Relaxed crystal structures

AgInSnSe4 (I-4), relaxed in r2SCAN:
{"group": "I-4", "cell": {"a": 5.939, "c": 11.386}, "sites": [["Ag", "2a", 0, 0, 0], ["In", "2c", 0, 0.5, 0.25], ["Sn", "2b", 0, 0, 0.5], ["Se", "8g", 0.2218, 0.2616, 0.6356]]}

InSnBr3 (R3c), relaxed in r2SCAN:
{"group": "R3c", "cell": {"a": 8.575, "c": 17.702}, "sites": [["In", "6a", 0, 0, 0], ["Sn", "6a", 0, 0, 0.2273], ["Br", "18b", 0.0905, 0.3975, 0.3006]]}

InSn2I5 (I4/mcm), relaxed in r2SCAN:
{"group": "I4/mcm", "cell": {"a": 8.931, "c": 15.581}, "sites": [["In", "4a", 0, 0, 0.25], ["Sn", "8h", 0.1808, 0.6808, 0], ["I", "4c", 0, 0, 0], ["I", "16l", 0.16, 0.66, 0.36]]}

InSn2Br5 (I4/mcm), relaxed in r2SCAN:
{"group": "I4/mcm", "cell": {"a": 8.408, "c": 14.56}, "sites": [["In", "4a", 0, 0, 0.25], ["Sn", "8h", 0.1798, 0.6798, 0], ["Br", "4c", 0, 0, 0], ["Br", "16l", 0.1624, 0.6624, 0.3624]]}

CuInSnSe4 (I-4), relaxed in r2SCAN:
{"group": "I-4", "cell": {"a": 5.779, "c": 11.35}, "sites": [["Cu", "2a", 0, 0, 0], ["In", "2b", 0, 0, 0.5], ["Sn", "2c", 0, 0.5, 0.25], ["Se", "8g", 0.2201, 0.251, 0.8708]]}

CuInSnS4 (Imma), relaxed in r2SCAN:
{"group": "Imma", "cell": {"a": 7.462, "b": 7.426, "c": 10.51}, "sites": [["Cu", "4e", 0, 0.25, 0.6164], ["In", "4a", 0, 0, 0], ["Sn", "4c", 0.25, 0.25, 0.25], ["S", "8h", 0, 0.0054, 0.2512], ["S", "8i", 0.2446, 0.25, 0.0065]]}

CuInSnS4 (I-4), relaxed in r2SCAN:
{"group": "I-4", "cell": {"a": 5.535, "c": 10.853}, "sites": [["Cu", "2a", 0, 0, 0], ["In", "2b", 0, 0, 0.5], ["Sn", "2c", 0, 0.5, 0.25], ["S", "8g", 0.2274, 0.2445, 0.8727]]}
